Relaxed crystal structures

CaYSi4 (I-4m2), relaxed in r2SCAN:
{"group": "I-4m2", "cell": {"a": 4.257, "c": 13.238}, "sites": [["Ca", "2a", 0, 0, 0], ["Y", "2c", 0, 0.5, 0.25], ["Si", "4e", 0, 0, 0.4126], ["Si", "4f", 0, 0.5, 0.6646]]}

BaSrSi4 (P-3m1), relaxed in r2SCAN:
{"group": "P-3m1", "cell": {"a": 4.018, "c": 10.514}, "sites": [["Ba", "1a", 0, 0, 0], ["Sr", "1b", 0, 0, 0.5], ["Si", "2d", "1/3", "2/3", 0.2222], ["Si", "2d", "2/3", "1/3", 0.2934]]}

NaCaSi4 (R-3m), relaxed in r2SCAN:
{"group": "R-3m", "cell": {"a": 3.835, "c": 31.921}, "sites": [["Ca", "3a", 0, 0, 0], ["Na", "3b", 0, 0, 0.5], ["Si", "6c", 0, 0, 0.0963], ["Si", "6c", 0, 0, 0.4022]]}

CaMgSi4 (Immm), relaxed in r2SCAN:
{"group": "Immm", "cell": {"a": 3.781, "b": 6.31, "c": 9.75}, "sites": [["Ca", "2a", 0, 0, 0], ["Mg", "2d", 0.5, 0, 0.5], ["Si", "8l", 0, 0.1903, 0.315]]}

CaAlSi4 (R-3m), relaxed in r2SCAN:
{"group": "R-3m", "cell": {"a": 3.965, "c": 55.392}, "sites": [["Ca", "6c", 0, 0, 0.0655], ["Al", "6c", 0, 0, 0.3492], ["Si", "6c", 0, 0, 0.3025], ["Si", "6c", 0, 0, 0.4361], ["Si", "6c", 0, 0, 0.2158], ["Si", "6c", 0, 0, 0.1732]]}

CaAlSi4 (R-3m), relaxed in r2SCAN:
{"group": "R-3m", "cell": {"a": 3.955, "c": 56.423}, "sites": [["Ca", "6c", 0, 0, 0.0643], ["Al", "6c", 0, 0, 0.349], ["Si", "6c", 0, 0, 0.3031], ["Si", "6c", 0, 0, 0.4363], ["Si", "6c", 0, 0, 0.1185], ["Si", "6c", 0, 0, 0.1602]]}

CaGeSi4 (P-3m1), relaxed in r2SCAN:
{"group": "P-3m1", "cell": {"a": 3.883, "c": 19.545}, "sites": [["Ca", "2c", 0, 0, 0.13], ["Ge", "2d", "2/3", "1/3", 0.027], ["Si", "2d", "1/3", "2/3", 0.237], ["Si", "2d", "2/3", "1/3", 0.2798], ["Si", "2d", "2/3", "1/3", 0.4005], ["Si", "2c", 0, 0, 0.4396]]}

CaGeSi4 (P-3m1), relaxed in PBEsol:
{"group": "P-3m1", "cell": {"a": 3.878, "c": 19.246}, "sites": [["Ca", "2c", 0, 0, 0.13], ["Ge", "2d", "2/3", "1/3", 0.0273], ["Si", "2d", "1/3", "2/3", 0.2347], ["Si", "2d", "2/3", "1/3", 0.2775], ["Si", "2d", "2/3", "1/3", 0.3997], ["Si", "2c", 0, 0, 0.4388]]}

SrGeSi4 (P-3m1), relaxed in r2SCAN:
{"group": "P-3m1", "cell": {"a": 3.93, "c": 20.049}, "sites": [["Sr", "2c", 0, 0, 0.1337], ["Ge", "2d", "2/3", "1/3", 0.0253], ["Si", "2d", "1/3", "2/3", 0.2455], ["Si", "2d", "2/3", "1/3", 0.2861], ["Si", "2d", "2/3", "1/3", 0.4038], ["Si", "2c", 0, 0, 0.4411]]}
